Relaxed surfaces of Te2SiO8 (P2)

Miller indices refer to the conventional cell with roughly a = 21.9 Å, b = 4.9 Å, c = 5.2 Å, beta = 100.8°. A slab's termination, or an adsorbate's site, needn't be the most stable one. Unless it was free, the lattice is the bulk crystal's, which may come from another functional.

A (100) slab (64 O, 8 Si and 16 Te atoms), relaxed in r2SCAN with the first 52 atoms held:
88
Lattice="4.9161 0 0 0 10.3847 0 0 0 35.72" pbc="T T F"
Si 1.262 4.44 11.592
Si 1.262 9.633 11.592
O 2.506 4.957 12.469
O 2.506 10.149 12.469
O 0.077 3.958 12.564
O 0.077 9.15 12.564
Si 3.72 4.468 13.419
Si 3.72 9.661 13.419
O 4.146 0.582 14.28
O 3.239 3.178 14.28
O 4.146 5.774 14.28
O 3.239 8.371 14.28
Si 3.72 1.888 15.142
Si 3.72 7.081 15.142
O 0.077 2.399 15.996
O 0.077 7.591 15.996
O 2.506 1.4 16.092
O 2.506 6.592 16.092
Si 1.262 1.916 16.968
Si 1.262 7.109 16.968
O 0.708 0.68 17.89
O 1.757 3.177 17.882
O 0.708 5.872 17.89
O 1.757 8.369 17.882
O 3.986 2.324 19.111
O 3.379 4.917 19.085
O 3.986 7.516 19.111
O 3.379 10.11 19.085
Te 2.44 3.334 19.648
Te 2.44 8.527 19.648
Te 0.006 0.74 19.657
Te 0.006 5.932 19.657
O 1.555 1.736 20.222
O 0.887 4.325 20.159
O 1.555 6.928 20.222
O 0.887 9.518 20.159
O 4.212 0.889 21.431
O 3.136 3.503 21.429
O 4.212 6.081 21.431
O 3.136 8.695 21.429
O 1.557 0.056 22.729
O 0.867 2.657 22.738
O 1.557 5.248 22.729
O 0.867 7.85 22.738
Te 4.901 1.029 23.221
Te 2.446 3.626 23.219
Te 4.901 6.221 23.221
Te 2.446 8.818 23.219
O 3.329 2.002 23.71
O 4.014 4.602 23.718
O 3.329 7.194 23.71
O 4.014 9.794 23.718
O 3.817 0.964 7.247
O 3.549 2.348 7.343
O 1.191 7.071 8.084
O 1.826 4.366 8.254
O 1.527 9.714 8.263
O 1.056 1.919 8.401
Te 0.101 5.368 8.737
Te 0.002 0.439 8.863
Te 2.393 8.118 9.014
O 4.038 9.1 8.95
Te 2.593 2.847 9.087
O 3.496 6.698 9.482
O 4.107 3.855 9.648
O 3.443 1.278 9.818
O 0.83 5.602 10.504
O 0.735 0.395 10.61
O 1.745 8.319 10.748
O 1.763 3.105 10.775
O 0.67 1.272 24.992
O 1.732 3.653 25.002
O 0.659 6.284 25.041
O 1.781 9.02 25.023
O 3.28 0.454 26.145
O 4.014 8.112 26.128
O 3.44 5.323 26.176
Te 4.89 1.214 26.726
Te 2.353 3.917 26.742
Te 4.863 6.573 26.879
Te 2.528 9.089 26.867
O 3.985 2.916 27.058
O 1.581 7.489 27.275
O 1.486 2.254 27.373
O 0.803 10.08 27.363
O 0.996 4.914 27.515
O 4.16 6.508 28.521
O 3.189 9.481 28.481

A (100) slab (64 O, 8 Si and 16 Te atoms), relaxed in r2SCAN:
88
Lattice="5.1923 0 0 0 9.8323 0 0 0 35.7186" pbc="T T F"
O 2.577 8.173 7.133
O 5.178 9.054 7.133
O 1.692 0.939 8.302
O 4.289 1.556 8.333
O 1.688 5.848 8.326
O 4.288 6.465 8.309
Te 2.669 7.51 8.813
Te 0.074 9.722 8.81
Te 2.73 2.332 9.026
O 1.067 3.38 9.022
O 3.659 4.021 9.016
Te 0.134 5.065 9.022
O 1.079 8.258 9.566
O 3.668 8.985 9.554
O 0.279 0.722 10.643
O 2.867 6.676 10.646
O 2.841 1.746 10.785
O 0.274 5.653 10.78
O 4.562 3.408 11.893
O 1.976 3.987 11.949
O 4.648 8.249 11.915
O 2.057 8.972 11.988
Te 0.419 -0.001 12.416
Te 3.021 7.386 12.426
Te 0.415 4.91 12.546
Te 3.008 2.479 12.559
O 4.045 0.955 13.042
O 4.017 5.832 13.037
O 1.42 1.549 13.063
O 1.452 6.434 13.068
O 3.189 8.054 14.211
O 0.477 9.143 14.202
O 3.161 3.197 14.299
O 0.487 4.169 14.282
Si 4.44 8.572 15.119
Si 4.435 3.655 15.218
O 4.966 7.343 16.024
O 4.938 2.402 16.078
O 3.947 9.747 16.109
O 3.974 4.857 16.168
Si 4.411 1.178 16.998
Si 4.526 6.134 16.998
O 3.087 1.672 17.799
O 0.673 5.69 17.799
O 0.491 0.774 17.92
O 3.269 6.588 17.92
Si 1.831 1.218 18.721
Si 1.945 6.094 18.72
O 2.409 4.831 19.61
O 1.418 7.318 19.641
O 2.382 9.773 19.551
O 1.39 2.426 19.695
Si 1.922 8.571 20.5
Si 1.917 3.656 20.599
O 3.196 8.114 21.42
O 0.677 9.085 21.436
O 3.168 3.138 21.508
O 0.687 4.227 21.516
O 2.339 0.916 22.682
O 4.905 1.518 22.651
O 2.312 5.871 22.676
O 4.936 6.465 22.655
Te 3.348 7.395 23.159
Te 0.749 9.826 23.172
Te 3.336 2.47 23.293
Te 0.745 4.916 23.303
O 4.3 4.056 23.731
O 1.708 3.333 23.804
O 1.795 8.324 23.826
O 4.38 8.904 23.769
O 0.89 0.737 24.939
O 3.516 6.662 24.933
O 3.49 1.76 25.073
O 0.885 5.639 25.075
O 0.085 3.342 26.153
O 2.689 4.069 26.165
Te 1.03 0.149 26.697
Te 3.627 7.248 26.692
O 0.097 8.296 26.696
O 2.697 8.937 26.702
Te 3.688 2.594 26.906
Te 1.09 4.806 26.908
O 4.669 0.932 27.393
O 2.069 1.549 27.409
O 4.665 5.855 27.417
O 2.068 6.472 27.385
O 3.78 3.257 28.586
O 1.179 4.138 28.586

A (100) slab (32 O, 4 Si and 8 Te atoms), relaxed in r2SCAN with the first 23 atoms held:
44
Lattice="4.9161 0 0 0 5.1923 0 0 0 34.5115" pbc="T T F"
Si 3.72 4.468 12.211
O 4.146 0.582 13.072
O 3.239 3.178 13.072
Si 3.72 1.888 13.933
O 0.077 2.399 14.788
O 2.506 1.4 14.883
Si 1.262 1.916 15.76
O 0.708 0.68 16.681
O 1.757 3.177 16.674
O 3.986 2.324 17.902
O 3.379 4.917 17.876
Te 0.006 0.74 18.448
Te 2.44 3.334 18.439
O 1.555 1.736 19.014
O 0.887 4.325 18.95
O 4.212 0.889 20.222
O 3.136 3.503 20.221
O 1.557 0.056 21.521
O 0.867 2.657 21.529
Te 4.901 1.029 22.012
Te 2.446 3.626 22.011
O 3.329 2.002 22.502
O 4.014 4.602 22.51
O 1.315 1.686 7.049
O 1.96 4.167 7.075
Te 0.193 0.05 7.46
Te 2.61 2.665 8.018
O 4.265 3.551 8.253
O 3.556 1.094 8.373
O 0.909 0.195 9.23
O 1.861 2.919 9.718
Si 1.302 4.325 10.383
O 0.06 3.968 11.332
O 2.491 4.941 11.274
O 0.697 1.127 23.8
O 1.773 3.792 23.814
O 4.034 2.919 24.811
O 3.373 0.354 25.227
Te 0.021 1.397 25.572
Te 2.53 3.881 25.575
O 1.535 2.373 26.159
O 0.982 4.978 26.196
O 3.917 2.037 27.303
O 3.675 3.393 27.287

A (001) slab (96 O, 12 Si and 24 Te atoms), relaxed in r2SCAN with the first 56 atoms held:
132
Lattice="4.9161 0 0 0 21.8334 0 0 0 29.444" pbc="T T F"
O 1.773 1.437 11.645
O 4.146 12.354 11.645
O 3.379 17.234 11.601
O 3.379 7.474 11.689
O 0.887 18.399 11.985
Te 2.446 21.535 12.108
O 4.014 2.861 12.233
O 0.708 8.824 12.407
O 3.136 19.799 12.559
O 1.557 3.953 12.686
Te 0.006 7.099 12.792
O 2.506 10.724 12.783
Si 3.72 11.748 13.088
Te 2.44 18.079 13.053
O 0.867 21.241 13.148
O 4.212 5.382 13.265
Si 1.262 9.958 13.452
O 1.757 16.373 13.533
O 3.329 0.484 13.613
Te 4.901 3.649 13.733
O 0.077 11.002 13.747
O 1.555 6.726 13.875
O 3.986 17.738 14.145
O 0.659 1.916 14.196
O 3.986 7.927 14.248
O 3.239 12.833 14.196
O 1.555 18.939 14.518
O 0.077 14.663 14.646
Te 4.901 0.183 14.66
O 3.329 3.348 14.78
O 1.757 9.292 14.859
Si 1.262 15.707 14.941
O 4.212 20.283 15.128
O 0.867 4.424 15.245
Te 2.44 7.586 15.34
Si 3.72 13.917 15.305
O 2.506 14.941 15.61
Te 0.006 18.566 15.601
O 1.557 21.712 15.707
O 3.136 5.866 15.834
O 0.708 16.841 15.986
O 4.014 0.97 16.16
Te 2.446 4.13 16.285
O 0.887 7.267 16.408
O 1.773 2.395 16.748
O 4.146 13.312 16.748
O 3.379 18.192 16.704
O 3.379 8.432 16.792
O 0.887 19.356 17.088
Te 2.446 0.66 17.211
O 4.014 3.819 17.336
O 0.708 9.782 17.51
O 3.136 20.757 17.662
O 1.557 4.911 17.789
Te 0.006 8.057 17.895
O 2.506 11.682 17.886
O 2.664 19.178 7.04
O 0.767 7.756 7.09
O 4.006 1.772 7.185
O 1.046 3.824 7.362
O 2.042 10.152 7.445
Te 0.079 5.669 7.559
O 2.62 20.267 7.621
O 0.193 20.505 7.843
Si 0.984 9 7.998
Te 2.354 16.987 7.957
Te 4.804 2.731 8.481
O 3.841 4.417 8.461
O 4.566 9.744 8.546
O 1.58 15.281 8.458
Si 3.028 10.089 8.743
O 1.561 5.872 8.773
O 3.97 16.81 8.922
O 3.99 6.949 9.012
O 0.791 1.026 9.165
O 1.469 17.983 9.29
O 2.054 8.821 9.389
O 2.97 11.521 9.485
O 4.618 13.705 9.503
Te 0.109 21.149 9.521
O 3.357 2.291 9.744
Si 0.988 14.634 9.844
O 4.189 19.337 10.043
O 0.879 3.482 10.085
Te 2.57 6.586 10.17
Si 3.468 12.837 10.267
O 2.167 13.772 10.532
Te 4.877 17.657 10.493
O 1.627 20.697 10.559
O 0.598 15.88 10.84
O 3.138 4.94 10.875
O 4.005 21.819 10.993
Te 2.43 3.167 11.119
O 0.906 6.502 11.197
O 0.853 0.361 18.232
Si 3.693 12.747 18.188
Te 2.445 19.024 18.152
O 4.211 6.326 18.388
Si 1.235 10.96 18.54
O 1.737 17.357 18.633
O 3.308 1.459 18.754
Te 4.904 4.589 18.831
O 0.045 11.977 18.841
O 1.485 7.627 19.05
O 3.183 13.897 19.166
O 3.94 18.668 19.342
O 0.663 2.862 19.4
O 4.003 8.942 19.387
O 1.607 19.952 19.649
Te 4.894 1.091 19.739
O 0.099 15.653 19.707
O 3.344 4.254 19.971
O 1.687 10.253 19.952
Si 1.316 16.616 20.056
O 4.203 21.22 20.221
Te 2.425 8.586 20.404
Si 3.772 14.815 20.404
O 0.809 5.297 20.5
O 2.593 15.922 20.696
Te 0.085 19.494 20.688
O 1.566 0.714 20.79
O 3.23 6.878 20.817
O 0.826 17.813 21.099
O 4.111 1.793 21.395
Te 2.489 5.203 21.372
O 4.232 14.009 21.671
O 1.292 8.371 21.94
O 2.676 9.124 22.211
Te 2.461 1.424 22.283
O 1.897 3.156 22.33
O 3.98 19.584 22.308
O 0.526 20.211 22.415

A (10-1) slab (64 O, 8 Si and 16 Te atoms), relaxed in r2SCAN with the first 34 atoms held:
88
Lattice="4.9161 0 0 0 21.4902 0 0 0 27.5819" pbc="T T F"
O 2.506 8.611 11.917
O 1.555 4.468 12.029
O 3.329 0.971 12.105
O 1.557 18.872 12.182
O 3.379 15.215 12.315
Si 1.262 7.707 12.385
Si 3.72 9.533 12.456
O 3.986 5.546 12.676
O 0.867 1.906 12.812
O 0.077 8.652 12.92
O 4.014 19.824 12.881
O 0.887 16.255 12.964
O 1.757 6.727 13.594
O 3.136 3.167 13.727
Te 2.44 4.955 13.656
Te 2.446 1.373 13.753
O 3.239 10.323 13.791
Te 2.446 19.273 13.829
O 1.773 21.068 13.791
Te 2.44 15.691 13.926
O 3.136 17.479 13.855
O 1.757 13.919 13.988
O 0.887 4.391 14.618
O 4.014 0.822 14.701
O 0.077 11.994 14.662
O 0.867 18.74 14.769
O 3.986 15.1 14.906
Si 3.72 11.113 15.126
Si 1.262 12.939 15.197
O 3.379 5.432 15.267
O 1.557 1.775 15.4
O 3.329 19.675 15.477
O 1.555 16.178 15.553
O 2.506 12.035 15.665
O 3.305 15.595 7.047
O 1.449 14.053 8.461
Te 2.336 15.785 8.519
O 1.395 17.298 8.656
O 0.233 11.727 9.111
O 4.358 5.255 9.405
O 0.779 1.81 9.592
Si 1.247 12.934 9.601
O 3.94 15.41 9.667
O 3.912 19.844 9.8
O 2.658 12.386 10.137
Si 4.159 11.918 10.409
O 1.59 15.491 10.578
O 0.208 13.207 10.93
Te 4.912 5.07 11.072
O 0.768 6.831 11.114
Te 0.018 1.536 11.17
O 4.327 17.625 11.174
Te 4.888 19.493 11.239
O 4.161 3.294 11.281
O 4.155 10.61 11.333
Te 4.857 15.837 11.274
O 0.757 21.23 11.335
Te 4.9 4.835 16.248
O 0.681 6.574 16.244
O 4.2 3.031 16.29
O 4.198 10.123 16.282
Te 4.906 1.242 16.353
O 4.191 17.368 16.396
Te 4.892 19.113 16.392
O 0.665 20.898 16.433
O 0.774 13.806 16.482
Te 0.023 15.548 16.504
O 2.397 8.398 16.969
O 3.354 0.6 17.333
O 1.459 4.146 17.272
O 1.509 18.422 17.438
Si 1.171 7.531 17.512
Si 3.611 9.331 17.585
O 3.997 5.29 17.94
O 4.831 8.348 18.049
O 0.824 1.593 18.119
O 4.49 15.477 18.214
O 4.094 19.422 18.193
O 1.702 6.532 18.695
O 3.175 2.953 18.778
Te 2.379 4.77 18.819
O 3.062 10.251 18.751
Te 2.528 1.195 18.939
Te 2.39 19.138 18.941
O 1.609 20.802 19.045
O 2.392 18.077 20.349
O 3.406 0.736 20.415
O 1.904 4.556 20.508

A (20-1) slab (96 O, 12 Si and 24 Te atoms), relaxed in r2SCAN with the first 53 atoms held:
132
Lattice="4.9161 0 0 0 22.3803 0 0 0 29.0406" pbc="T T F"
O 3.239 9.715 11.539
O 0.659 20.906 11.539
O 3.379 4.615 11.842
Te 4.901 0.279 11.917
O 1.557 18.404 11.954
O 0.887 15.678 12.108
O 4.212 2.035 12.291
O 1.757 13.168 12.563
Te 0.006 3.779 12.652
O 3.329 21.914 12.711
O 0.077 11.139 12.773
Te 2.44 14.906 12.913
O 4.014 19.169 12.855
Si 3.72 10.175 13.02
O 0.708 5.49 13.096
O 3.136 16.662 13.258
O 1.555 2.953 13.446
Si 1.262 11.934 13.512
O 0.867 0.279 13.615
Te 2.446 18.413 13.649
O 3.986 14.104 13.73
O 2.506 10.947 13.758
O 4.146 8.978 14.028
O 1.773 20.168 14.028
O 3.986 3.852 14.326
O 2.506 7.009 14.298
O 0.867 17.677 14.44
Te 2.446 21.923 14.407
Si 1.262 6.022 14.544
O 1.555 15.003 14.609
O 3.136 1.294 14.797
Si 3.72 7.781 15.036
O 0.708 12.466 14.959
Te 2.44 3.05 15.142
O 4.014 21.168 15.201
O 0.077 6.817 15.283
O 3.329 18.422 15.345
Te 0.006 14.177 15.404
O 1.757 4.788 15.493
O 4.212 15.921 15.765
O 0.887 2.278 15.947
Te 4.901 17.677 16.139
O 1.557 21.932 16.102
O 3.379 13.341 16.214
O 3.239 8.241 16.517
O 0.659 19.431 16.517
O 3.379 3.14 16.82
O 1.557 16.929 16.932
Te 4.901 21.185 16.895
O 0.887 14.203 17.087
O 4.212 0.56 17.269
O 1.757 11.693 17.542
Te 0.006 2.304 17.63
O 4.407 5.207 6.182
O 1.712 16.98 6.323
O 3.061 20.399 7.069
O 0.562 12.086 7.346
O 1.73 14.572 7.487
O 3.53 1.128 7.843
Te 0.154 5.373 7.803
Te 2.412 16.386 7.839
O 0.893 7.085 8.07
Si 1.572 13.138 8.133
O 1.019 1.635 8.262
O 1.608 4.377 8.348
O 3.162 18.074 8.41
O 2.985 12.464 8.464
O 4.019 15.599 8.47
Si 4.488 11.994 8.658
Te 2.474 19.858 8.652
O 1.691 21.537 9.136
O 3.9 5.496 9.233
Te 2.391 0.931 9.295
O 2.709 8.501 9.316
O 4.443 10.52 9.291
O 0.845 19.104 9.383
O 0.551 13.073 9.48
O 1.573 16.395 9.536
Si 1.437 7.558 9.581
O 3.202 2.849 9.74
Si 3.884 9.276 10.132
Te 2.463 4.447 10.205
O 3.974 0.286 10.259
O 3.379 19.94 10.334
O 1.796 6.226 10.434
O 0.234 8.286 10.351
Te 4.873 15.662 10.38
O 4.22 17.391 10.793
O 0.825 3.827 10.912
O 1.521 1.068 11.075
Te 4.915 19.164 11.14
O 3.294 14.777 11.219
O 3.314 20.376 17.62
O 0.169 9.64 17.716
Te 2.437 13.411 17.897
O 4.038 17.681 17.865
O 0.71 4.009 18.045
Si 3.804 8.676 17.971
O 3.128 15.183 18.223
O 1.505 1.43 18.477
Si 1.342 10.413 18.489
Te 2.467 16.941 18.62
O 0.814 21.125 18.624
O 2.629 9.496 18.725
O 4.251 7.418 18.839
O 3.92 12.527 18.779
O 1.782 18.673 19.06
O 2.404 5.622 19.207
O 3.951 2.34 19.276
Te 2.461 20.475 19.307
O 0.882 16.257 19.433
Si 1.201 4.593 19.512
O 1.577 13.559 19.654
O 3.148 22.112 19.776
Si 3.663 6.361 19.947
O 0.825 10.99 19.92
O 4.028 19.602 20.086
Te 2.384 1.622 20.213
O 4.864 5.305 20.214
Te 0.038 12.673 20.387
O 3.295 16.919 20.418
O 1.748 3.394 20.459
O 4.144 14.463 20.595
Te 0.001 16.123 21.091
O 1.667 20.288 21.127
O 1.068 0.887 21.321
O 3.156 7.081 21.278
O 3.447 1.421 21.723
Te 4.871 19.81 21.73
O 0.292 17.973 21.907
O 4.512 12.173 22.02
O 1.011 15.511 22.416

A (100) slab (128 O, 16 Si and 32 Te atoms), relaxed in r2SCAN with the first 104 atoms held:
176
Lattice="4.9161 0 0 0 20.7694 0 0 0 35.72" pbc="T T F"
O 3.329 0.327 12.01
O 4.014 2.919 12.002
O 3.329 5.519 12.01
O 4.014 8.112 12.002
O 3.329 10.712 12.01
O 4.014 13.304 12.002
O 3.329 15.904 12.01
O 4.014 18.496 12.002
Te 4.901 1.3 12.499
Te 2.446 3.895 12.501
Te 4.901 6.492 12.499
Te 2.446 9.088 12.501
Te 4.901 11.684 12.499
Te 2.446 14.28 12.501
Te 4.901 16.877 12.499
Te 2.446 19.472 12.501
O 1.557 2.273 12.991
O 0.867 4.864 12.982
O 1.557 7.465 12.991
O 0.867 10.056 12.982
O 1.557 12.657 12.991
O 0.867 15.248 12.982
O 1.557 17.85 12.991
O 0.867 20.441 12.982
O 4.212 1.44 14.289
O 3.136 4.018 14.291
O 4.212 6.632 14.289
O 3.136 9.211 14.291
O 4.212 11.825 14.289
O 3.136 14.403 14.291
O 4.212 17.017 14.289
O 3.136 19.595 14.291
O 1.555 0.593 15.498
O 1.555 5.785 15.498
O 1.555 10.978 15.498
O 1.555 16.17 15.498
O 0.887 3.196 15.561
O 0.887 8.388 15.561
O 0.887 13.58 15.561
O 0.887 18.773 15.561
Te 0.006 1.589 16.063
Te 2.44 4.187 16.072
Te 0.006 6.781 16.063
Te 2.44 9.379 16.072
Te 0.006 11.974 16.063
Te 2.44 14.571 16.072
Te 0.006 17.166 16.063
Te 2.44 19.764 16.072
O 3.986 0.005 16.609
O 3.379 2.604 16.635
O 3.986 5.197 16.609
O 3.379 7.796 16.635
O 3.986 10.389 16.609
O 3.379 12.988 16.635
O 3.986 15.582 16.609
O 3.379 18.181 16.635
O 0.708 1.649 17.83
O 1.757 4.344 17.838
O 0.708 6.841 17.83
O 1.757 9.537 17.838
O 0.708 12.034 17.83
O 1.757 14.729 17.838
O 0.708 17.226 17.83
O 1.757 19.921 17.838
Si 1.262 0.412 18.752
Si 1.262 5.605 18.752
Si 1.262 10.797 18.752
Si 1.262 15.989 18.752
O 2.506 0.929 19.628
O 2.506 6.121 19.628
O 2.506 11.313 19.628
O 2.506 16.506 19.628
O 0.077 5.122 19.723
O 0.077 10.314 19.723
O 0.077 15.507 19.723
O 0.077 20.699 19.723
Si 3.72 0.44 20.578
Si 3.72 5.633 20.578
Si 3.72 10.825 20.578
Si 3.72 16.017 20.578
O 4.146 1.746 21.44
O 3.239 4.343 21.44
O 4.146 6.939 21.44
O 3.239 9.535 21.44
O 4.146 12.131 21.44
O 3.239 14.727 21.44
O 4.146 17.323 21.44
O 3.239 19.92 21.44
Si 3.72 3.053 22.301
Si 3.72 8.245 22.301
Si 3.72 13.437 22.301
Si 3.72 18.63 22.301
O 0.077 3.563 23.156
O 0.077 8.756 23.156
O 0.077 13.948 23.156
O 0.077 19.14 23.156
O 2.506 2.564 23.251
O 2.506 7.757 23.251
O 2.506 12.949 23.251
O 2.506 18.141 23.251
Si 1.262 3.081 24.128
Si 1.262 8.273 24.128
Si 1.262 13.465 24.128
Si 1.262 18.658 24.128
O 3.325 18.464 7.237
O 3.643 17.085 7.29
O 0.722 2.366 8.125
O 1.288 5.183 8.198
O 1.268 10.437 8.232
O 0.65 7.754 8.324
O 0.548 12.977 8.342
O 1.239 15.652 8.262
O 1.544 20.695 8.305
O 0.79 18.22 8.437
Te 2.49 3.58 8.839
Te 2.395 8.823 8.799
Te 2.328 14.026 8.794
Te 2.387 19.057 8.947
Te 0.021 0.937 9.038
Te 4.744 16.65 8.979
Te 4.892 6.191 9.073
Te 4.82 11.409 9.105
O 3.197 6.934 9.307
O 4.034 20.085 9.264
O 3.304 1.811 9.402
O 3.146 12.178 9.392
O 3.883 15.07 9.447
O 4.091 4.508 9.47
O 4.028 9.75 9.498
O 3.239 17.588 9.762
O 1.791 3.734 10.642
O 0.741 1.177 10.74
O 1.783 8.915 10.653
O 1.752 14.127 10.666
O 0.657 16.775 10.723
O 1.743 19.452 10.714
O 0.745 6.353 10.767
O 0.738 11.557 10.772
O 1.726 4.364 25.007
O 0.767 12.216 25.04
O 0.629 17.45 25.009
O 1.775 19.907 25.016
O 0.817 7.039 25.074
O 1.658 9.53 25.056
O 0.861 1.842 25.164
O 1.596 14.746 25.151
O 3.57 5.976 25.846
O 3.475 11.038 25.83
O 3.657 0.626 26.113
O 4.006 3.41 26.106
O 3.701 13.642 26.105
O 3.341 16.497 26.191
O 3.909 8.561 26.364
Te 2.58 4.57 26.69
Te 4.771 12.162 26.708
Te 2.44 20.119 26.744
Te 0.017 7.015 26.786
Te 2.418 9.708 26.773
Te 4.902 17.369 26.754
Te 0.105 2.02 26.949
Te 2.356 14.734 26.945
O 4.046 19.066 27.093
O 1.122 5.593 27.358
O 0.974 10.78 27.361
O 1.557 18.468 27.358
O 1.664 3.063 27.477
O 1.429 8.199 27.53
O 1.12 13.366 27.536
O 1.174 0.397 27.586
O 0.852 15.97 27.562
O 3.609 11.746 28.344
O 3.608 5.101 28.377
O 3.788 6.495 28.398
O 3.436 10.354 28.421
O 4.21 1.906 28.532
O 3.153 14.965 28.519
